Relaxed structures from a DFT study of Mg in place of Al paired with Hf in place of Al at the 180° domain wall on (21-30) in wurtzite AlN

They can include metastable forms and reference structures, such as a clean host or a free molecule. Learned potentials proposed many of the starting structures, and made any amorphous part.

The defect with the wall at one place (Al106HfMgN108), relaxed in r2SCAN+rVV10:
216
Lattice="9.9454 0 0 0 8.2116 0 -0.0002 2.931 27.5021" pbc="T T T"
N 2.648 0.243 0.376
N 7.62 0.243 0.375
Al 4.561 0.254 0.379
Al 9.534 0.254 0.378
N 0.161 1.983 0.712
Al 2.075 1.971 0.714
N 5.133 1.984 0.714
Al 7.047 1.971 0.712
N 2.643 5.53 1.396
Al 4.562 5.532 1.401
N 7.616 5.53 1.394
Al 9.535 5.532 1.399
N 0.174 7.279 1.706
Al 2.059 7.274 1.696
N 5.146 7.28 1.708
Al 7.031 7.274 1.694
N 2.657 2.593 2.384
Al 4.545 2.591 2.376
N 7.629 2.594 2.38
Al 9.519 2.591 2.373
N 0.171 4.342 2.72
Al 2.061 4.348 2.713
N 5.143 4.342 2.723
Al 7.033 4.348 2.71
N 2.651 7.869 3.395
Al 4.546 7.87 3.396
N 7.624 7.87 3.392
Al 9.52 7.871 3.393
N 0.166 1.416 3.726
Al 2.062 1.414 3.73
N 5.137 1.416 3.732
Al 7.034 1.415 3.723
N 2.651 4.933 4.41
Al 4.546 4.933 4.41
N 7.624 4.934 4.405
Al 9.52 4.933 4.406
N 0.165 6.691 4.739
Al 2.063 6.692 4.741
N 5.137 6.691 4.745
Al 7.035 6.692 4.736
N 2.651 2.003 5.421
Al 4.546 2.003 5.418
N 7.623 2.007 5.41
Al 9.521 2.003 5.409
N 0.164 3.76 5.756
Al 2.061 3.761 5.758
N 5.136 3.76 5.763
Al 7.034 3.763 5.751
N 2.65 7.279 6.436
Al 4.545 7.278 6.434
N 7.622 7.28 6.43
Al 9.521 7.279 6.426
Al 7.03 0.827 6.745
N 0.166 0.826 6.753
Al 2.061 0.827 6.767
N 5.134 0.826 6.771
Al 9.52 4.348 7.443
N 7.622 4.352 7.443
N 2.649 4.348 7.452
Al 4.544 4.349 7.45
N 0.16 6.106 7.781
Al 2.058 6.106 7.787
N 5.137 6.108 7.793
Al 7.034 6.108 7.779
N 7.621 1.42 8.422
Al 9.52 1.416 8.434
N 2.651 1.414 8.46
Al 4.542 1.417 8.458
N 0.163 3.167 8.789
Al 2.059 3.171 8.801
N 5.134 3.173 8.803
Al 7.03 3.169 8.778
N 2.65 6.692 9.482
Al 4.542 6.694 9.483
N 7.617 6.702 9.483
Al 9.524 6.694 9.473
N 0.168 8.457 9.772
Al 2.057 8.452 9.808
N 5.13 8.457 9.825
Al 7.026 8.471 9.756
N 2.651 3.755 10.494
Al 4.54 3.755 10.497
N 7.621 3.758 10.46
Al 9.521 3.75 10.479
N 0.169 5.497 10.799
Al 2.058 5.512 10.829
N 5.129 5.519 10.844
Al 7.024 5.486 10.795
N 7.663 9.135 11.397
N 2.619 9.041 11.514
Al 4.504 9.054 11.507
Al 9.574 9.063 11.463
Al 7.028 2.637 11.835
N 0.164 2.608 11.851
Al 2.055 2.6 11.864
N 5.133 2.587 11.859
N 7.659 5.941 12.509
N 2.619 6.092 12.535
Al 4.502 6.075 12.541
Al 9.573 6.054 12.507
N 0.105 7.827 12.755
Al 2.006 7.856 12.872
N 5.058 7.862 12.882
Hf 7.117 7.859 12.884
N 2.662 3.175 13.548
N 7.614 3.128 13.558
Al 4.539 3.165 13.573
Al 9.524 3.171 13.576
N 0.163 4.934 13.897
Al 2.048 4.919 13.918
N 5.14 4.928 13.897
Al 7.027 4.865 13.934
N 2.604 8.441 14.583
Al 4.496 8.46 14.634
N 7.556 8.47 14.719
Mg 9.595 8.457 14.657
Al 2.058 2.012 14.904
N 5.102 1.997 14.913
Al 7.033 2.006 14.947
N 0.19 2.124 14.925
N 2.658 5.513 15.575
Al 4.557 5.537 15.588
N 7.601 5.509 15.585
Al 9.537 5.515 15.604
N 5.109 7.271 15.944
N 0.194 7.161 16.044
Al 2.055 7.234 15.951
Al 7.034 7.235 15.991
Al 0.272 2.605 16.699
N 2.2 2.584 16.699
Al 5.207 2.6 16.705
N 7.119 2.592 16.709
Al 2.749 4.318 17.03
N 4.664 4.339 17.029
Al 7.714 4.309 17.046
N 9.614 4.314 17.05
Al 0.274 7.851 17.741
N 2.206 7.874 17.725
Al 5.207 7.872 17.733
N 7.127 7.861 17.743
Al 2.764 9.618 18.026
N 4.648 9.624 18.034
Al 7.735 9.608 18.016
N 9.622 9.611 18.022
Al 0.269 4.937 18.699
N 2.161 4.937 18.7
Al 5.245 4.934 18.702
N 7.133 4.937 18.711
Al 2.759 6.69 19.045
N 4.647 6.68 19.056
Al 7.732 6.688 19.056
N 9.619 6.683 19.075
Al 0.268 10.21 19.716
N 2.165 10.212 19.72
Al 5.249 10.213 19.722
N 7.144 10.209 19.716
Al 2.753 3.757 20.051
N 4.652 3.757 20.053
Al 7.732 3.754 20.055
N 9.627 3.756 20.056
Al 0.272 7.275 20.748
N 2.167 7.276 20.741
Al 5.244 7.275 20.74
N 7.137 7.276 20.746
Al 2.755 9.037 21.067
N 4.654 9.035 21.069
Al 7.729 9.036 21.068
N 9.626 9.036 21.072
Al 0.27 4.343 21.744
N 2.167 4.346 21.744
Al 5.242 4.343 21.743
N 7.139 4.344 21.745
Al 2.757 6.102 22.084
N 4.653 6.099 22.087
Al 7.73 6.101 22.087
N 9.626 6.098 22.093
Al 0.27 9.623 22.76
N 2.168 9.624 22.762
Al 5.242 9.623 22.76
N 7.14 9.624 22.762
Al 2.758 3.171 23.09
N 4.654 3.17 23.095
Al 7.731 3.171 23.091
N 9.627 3.17 23.097
Al 0.272 6.689 23.774
N 2.168 6.688 23.776
Al 5.244 6.689 23.772
N 7.14 6.688 23.777
Al 2.759 8.445 24.104
N 4.655 8.446 24.111
Al 7.732 8.445 24.104
N 9.627 8.446 24.112
Al 0.273 3.756 24.787
N 2.163 3.762 24.783
Al 5.245 3.756 24.786
N 7.136 3.762 24.783
Al 2.761 5.513 25.125
N 4.65 5.51 25.122
Al 7.734 5.513 25.125
N 9.623 5.51 25.124
Al 0.276 9.042 25.803
N 2.161 9.036 25.798
Al 5.249 9.042 25.803
N 7.134 9.036 25.797
Al 2.745 10.784 26.099
N 4.665 10.786 26.11
Al 7.718 10.783 26.098
N 9.637 10.785 26.109
Al 0.262 6.132 26.787
N 2.176 6.12 26.792
Al 5.233 6.132 26.786
N 7.147 6.12 26.791
Al 7.72 7.85 27.12
Al 2.747 7.85 27.121
N 4.661 7.861 27.13
N 9.633 7.861 27.128

The defect with the wall at one place (Al106HfMgN108), relaxed in r2SCAN+rVV10:
216
Lattice="9.9454 0 0 0 8.2116 0 -0.0002 2.931 27.5021" pbc="T T T"
N 2.648 0.243 0.376
N 7.62 0.243 0.375
Al 4.561 0.254 0.379
Al 9.534 0.254 0.378
N 0.161 1.984 0.712
Al 2.075 1.972 0.714
N 5.133 1.984 0.713
Al 7.047 1.972 0.711
N 2.644 5.53 1.396
Al 4.562 5.532 1.401
N 7.616 5.53 1.394
Al 9.535 5.532 1.4
N 0.174 7.279 1.706
Al 2.059 7.274 1.696
N 5.146 7.28 1.708
Al 7.031 7.274 1.694
N 2.657 2.593 2.384
Al 4.545 2.591 2.376
N 7.63 2.594 2.379
Al 9.519 2.591 2.373
N 0.171 4.342 2.72
Al 2.061 4.348 2.714
N 5.143 4.342 2.723
Al 7.034 4.348 2.711
N 2.652 7.869 3.395
Al 4.547 7.87 3.397
N 7.624 7.869 3.392
Al 9.52 7.871 3.393
N 0.167 1.416 3.726
Al 2.063 1.414 3.73
N 5.138 1.416 3.731
Al 7.034 1.415 3.723
N 2.652 4.933 4.411
Al 4.547 4.933 4.41
N 7.625 4.934 4.406
Al 9.52 4.933 4.407
N 0.165 6.691 4.74
Al 2.063 6.692 4.741
N 5.137 6.691 4.746
Al 7.035 6.692 4.737
N 2.652 2.003 5.421
Al 4.546 2.003 5.418
N 7.624 2.007 5.409
Al 9.521 2.003 5.409
N 0.165 3.76 5.757
Al 2.061 3.761 5.759
N 5.137 3.76 5.763
Al 7.034 3.763 5.752
N 2.65 7.278 6.437
Al 4.546 7.278 6.435
N 7.623 7.28 6.431
Al 9.521 7.279 6.427
Al 7.03 0.828 6.744
N 0.167 0.826 6.753
Al 2.062 0.827 6.767
N 5.135 0.826 6.77
Al 9.521 4.348 7.445
N 7.623 4.352 7.444
N 2.649 4.347 7.454
Al 4.545 4.348 7.451
N 0.161 6.106 7.782
Al 2.059 6.106 7.788
N 5.137 6.108 7.794
Al 7.034 6.108 7.78
N 7.622 1.421 8.421
Al 9.52 1.416 8.433
N 2.652 1.414 8.46
Al 4.543 1.417 8.457
N 0.163 3.167 8.791
Al 2.06 3.171 8.803
N 5.135 3.173 8.805
Al 7.031 3.169 8.78
N 2.65 6.691 9.483
Al 4.543 6.693 9.484
N 7.618 6.702 9.484
Al 9.525 6.693 9.475
N 0.169 8.457 9.77
Al 2.058 8.451 9.807
N 5.131 8.457 9.823
Al 7.027 8.472 9.754
N 2.652 3.754 10.497
Al 4.541 3.755 10.498
N 7.621 3.758 10.462
Al 9.522 3.75 10.482
N 0.169 5.497 10.802
Al 2.058 5.512 10.832
N 5.13 5.519 10.846
Al 7.025 5.486 10.797
N 7.665 9.137 11.392
N 2.62 9.04 11.512
Al 4.503 9.054 11.504
Al 9.574 9.063 11.46
Al 7.031 2.637 11.84
N 0.164 2.606 11.855
Al 2.057 2.598 11.869
N 5.135 2.585 11.86
N 7.659 5.942 12.512
N 2.62 6.093 12.539
Al 4.503 6.073 12.546
Al 9.574 6.053 12.513
N 0.106 7.828 12.75
Al 2.007 7.859 12.871
N 5.057 7.864 12.878
Hf 7.116 7.863 12.879
N 7.611 3.12 13.566
N 2.659 3.168 13.553
Al 4.541 3.166 13.568
Al 9.527 3.169 13.58
N 0.16 4.935 13.905
Al 2.049 4.916 13.916
N 5.135 4.929 13.904
Al 7.029 4.863 13.93
N 2.601 8.443 14.581
Al 4.498 8.451 14.627
Mg 9.598 8.453 14.645
N 7.548 8.472 14.713
Al 2.047 2.018 14.943
N 5.115 1.999 14.931
Al 7.01 2.01 14.984
N 0.206 2.127 14.954
N 2.66 5.494 15.602
Al 4.536 5.513 15.624
N 7.619 5.497 15.601
Al 9.522 5.499 15.637
Al 2.053 7.239 15.942
N 5.102 7.261 15.937
N 0.187 7.163 16.036
Al 7.034 7.238 15.98
N 2.655 2.602 16.616
Al 4.554 2.62 16.617
N 7.607 2.603 16.634
Al 9.534 2.609 16.615
Al 2.054 4.325 16.947
N 0.144 4.329 16.981
N 5.138 4.347 16.951
Al 7.05 4.33 16.963
Al 0.273 7.853 17.733
N 2.201 7.871 17.717
Al 5.207 7.875 17.722
N 7.121 7.852 17.736
Al 2.749 9.601 18.047
N 4.666 9.615 18.044
N 9.629 9.591 18.046
Al 7.718 9.582 18.051
Al 0.254 4.946 18.741
N 2.177 4.942 18.724
Al 5.227 4.943 18.735
N 7.147 4.941 18.734
Al 2.761 6.685 19.039
N 4.644 6.686 19.052
Al 7.734 6.682 19.052
N 9.617 6.688 19.074
Al 0.27 10.209 19.709
N 2.162 10.216 19.718
Al 5.249 10.213 19.713
N 7.138 10.211 19.722
Al 2.756 3.76 20.046
N 9.622 3.75 20.061
N 4.648 3.753 20.055
Al 7.733 3.755 20.05
Al 0.272 7.281 20.748
N 2.168 7.28 20.736
Al 5.244 7.281 20.738
N 7.137 7.279 20.743
Al 2.755 9.038 21.067
N 4.653 9.039 21.068
Al 7.73 9.036 21.073
N 9.627 9.039 21.074
Al 0.271 4.341 21.747
N 2.167 4.344 21.744
Al 5.243 4.343 21.745
N 7.139 4.343 21.745
Al 2.756 6.103 22.08
N 4.653 6.1 22.083
Al 7.729 6.101 22.084
N 9.626 6.099 22.09
Al 0.27 9.625 22.761
N 2.168 9.626 22.761
Al 5.241 9.623 22.759
N 7.139 9.625 22.764
Al 2.758 3.173 23.09
N 4.653 3.171 23.095
Al 7.731 3.172 23.091
N 9.626 3.171 23.099
Al 0.271 6.689 23.773
N 2.168 6.688 23.774
Al 5.244 6.69 23.769
N 7.14 6.688 23.775
Al 2.759 8.445 24.103
N 4.654 8.446 24.11
Al 7.732 8.445 24.104
N 9.627 8.446 24.112
Al 0.273 3.757 24.788
N 2.163 3.762 24.783
Al 5.246 3.756 24.787
N 7.136 3.762 24.784
Al 2.761 5.514 25.123
N 4.65 5.511 25.121
Al 7.734 5.513 25.124
N 9.623 5.511 25.123
Al 0.276 9.042 25.803
N 2.162 9.036 25.797
Al 5.249 9.042 25.803
N 7.134 9.036 25.798
Al 2.745 10.784 26.099
N 4.665 10.786 26.109
Al 7.718 10.784 26.099
N 9.637 10.785 26.11
Al 0.262 6.133 26.786
N 2.176 6.12 26.791
Al 5.233 6.133 26.785
N 7.147 6.12 26.791
Al 7.72 7.85 27.12
Al 2.747 7.85 27.121
N 4.661 7.862 27.129
N 9.634 7.861 27.129
